Relaxed structures from a DFT study of these cases:
- W in place of one Pt atom in the top plane of the Pt(111) surface
- W in place of one Pt atom 2.3 Å below the Pt(111) surface
- W in place of one Pt atom 4.6 Å below the Pt(111) surface

They can include metastable forms, forms that only their symmetry keeps from distorting, and reference structures, such as a clean host or a free molecule. Many lattices were held, and may come from another functional. Learned potentials proposed many of the starting structures, and made any amorphous part.

A slab (41 Pt and 1 W atoms), relaxed in rev-vdW-DF2 with the first 14 atoms held:
42
Lattice="7.3901 0 0 -3.695 6.4 0 0 0 24.9" pbc="T T F"
Pt 4.223 0.61 5.5
Pt -0.528 1.524 5.5
Pt 2.111 2.438 5.5
Pt 4.751 3.352 5.5
Pt 0 4.267 5.5
Pt 2.639 5.181 5.5
Pt -2.112 6.095 5.5
Pt 5.807 0.305 7.781
Pt 1.056 1.219 7.781
Pt 3.695 2.133 7.781
Pt -1.056 3.048 7.781
Pt 1.584 3.962 7.781
Pt 4.223 4.876 7.781
Pt -0.528 5.79 7.781
Pt 7.382 0.004 10.048
Pt 2.639 0.905 10.049
Pt 0.535 2.746 10.049
Pt 5.28 1.832 10.061
Pt 3.17 3.652 10.061
Pt -1.589 4.571 10.061
Pt 1.056 5.485 10.056
Pt 4.222 0.606 12.333
Pt -0.528 1.516 12.332
Pt 2.105 2.438 12.332
Pt 4.749 3.35 12.339
Pt 0.001 4.266 12.333
Pt 2.636 5.181 12.333
Pt -2.108 6.097 12.332
Pt 5.805 0.294 14.646
Pt 1.053 1.217 14.63
Pt 3.693 2.142 14.613
Pt -1.068 3.041 14.613
Pt 1.573 3.963 14.648
Pt 4.229 4.867 14.613
Pt -0.524 5.793 14.647
W 1.053 5.484 16.709
Pt 2.707 0.919 16.928
Pt 5.303 1.772 16.934
Pt 0.483 2.8 16.928
Pt 3.103 3.659 16.935
Pt -1.554 4.62 16.934
Pt 3.662 6.333 16.927

A slab (41 Pt and 1 W atoms), relaxed in rev-vdW-DF2 with the first 14 atoms held:
42
Lattice="7.3901 0 0 -3.695 6.4 0 0 0 24.9" pbc="T T F"
Pt 4.223 0.61 5.5
Pt -0.528 1.524 5.5
Pt 2.111 2.438 5.5
Pt 4.751 3.352 5.5
Pt 0 4.267 5.5
Pt 2.639 5.181 5.5
Pt -2.112 6.095 5.5
Pt 5.807 0.305 7.781
Pt 1.056 1.219 7.781
Pt 3.695 2.133 7.781
Pt -1.056 3.048 7.781
Pt 1.584 3.962 7.781
Pt 4.223 4.876 7.781
Pt -0.528 5.79 7.781
Pt 0.527 2.744 10.045
Pt 0.002 0 10.072
Pt 2.639 0.905 10.052
Pt 5.269 1.835 10.052
Pt 3.167 3.661 10.072
Pt -1.586 4.572 10.072
Pt 1.065 5.491 10.052
Pt 4.222 0.612 12.329
Pt -0.541 1.55 12.312
Pt 2.095 2.418 12.31
Pt 0.025 4.267 12.311
Pt 4.729 3.383 12.376
Pt 2.672 5.187 12.377
Pt -2.128 6.067 12.377
Pt 5.846 0.318 14.592
Pt 1.067 1.177 14.587
Pt 3.664 2.167 14.59
Pt -1.105 3.062 14.587
Pt 1.614 4 14.587
Pt -0.543 5.753 14.591
W 4.22 4.88 14.681
Pt 0.525 2.746 16.834
Pt 2.647 0.919 16.894
Pt 5.271 1.822 16.894
Pt 3.18 3.683 16.878
Pt -1.613 4.578 16.878
Pt 1.046 5.498 16.894
Pt 3.703 6.38 16.879

A slab (41 Pt and 1 W atoms), relaxed in rev-vdW-DF2 with the first 14 atoms held:
42
Lattice="7.3901 0 0 -3.695 6.4 0 0 0 24.9" pbc="T T F"
Pt 4.223 0.61 5.5
Pt -0.528 1.524 5.5
Pt 2.111 2.438 5.5
Pt 4.751 3.352 5.5
Pt 0 4.267 5.5
Pt 2.639 5.181 5.5
Pt -2.112 6.095 5.5
Pt 5.807 0.305 7.781
Pt 1.056 1.219 7.781
Pt 3.695 2.133 7.781
Pt -1.056 3.048 7.781
Pt 1.584 3.962 7.781
Pt 4.223 4.876 7.781
Pt -0.528 5.79 7.781
Pt -0.01 0.017 10.044
Pt 2.63 0.896 10.044
Pt 0.549 2.742 10.045
Pt 5.265 1.854 10.087
Pt 3.198 3.655 10.086
Pt -1.599 4.545 10.086
Pt 1.056 5.485 10.069
Pt 4.213 0.643 12.318
Pt -0.561 1.53 12.313
Pt 2.137 2.461 12.313
W 4.752 3.35 12.345
Pt -0.025 4.238 12.318
Pt 2.678 5.17 12.317
Pt -2.1 6.059 12.313
Pt 3.699 2.147 14.544
Pt -1.07 3.039 14.544
Pt 4.238 4.862 14.544
Pt 5.818 0.28 14.594
Pt 1.058 1.216 14.572
Pt 1.563 3.963 14.593
Pt -0.512 5.806 14.594
Pt 2.64 0.914 16.893
Pt 5.277 1.828 16.863
Pt 0.53 2.736 16.893
Pt 3.175 3.656 16.863
Pt -1.58 4.563 16.863
Pt 1.059 5.482 16.905
Pt -3.688 6.398 16.893
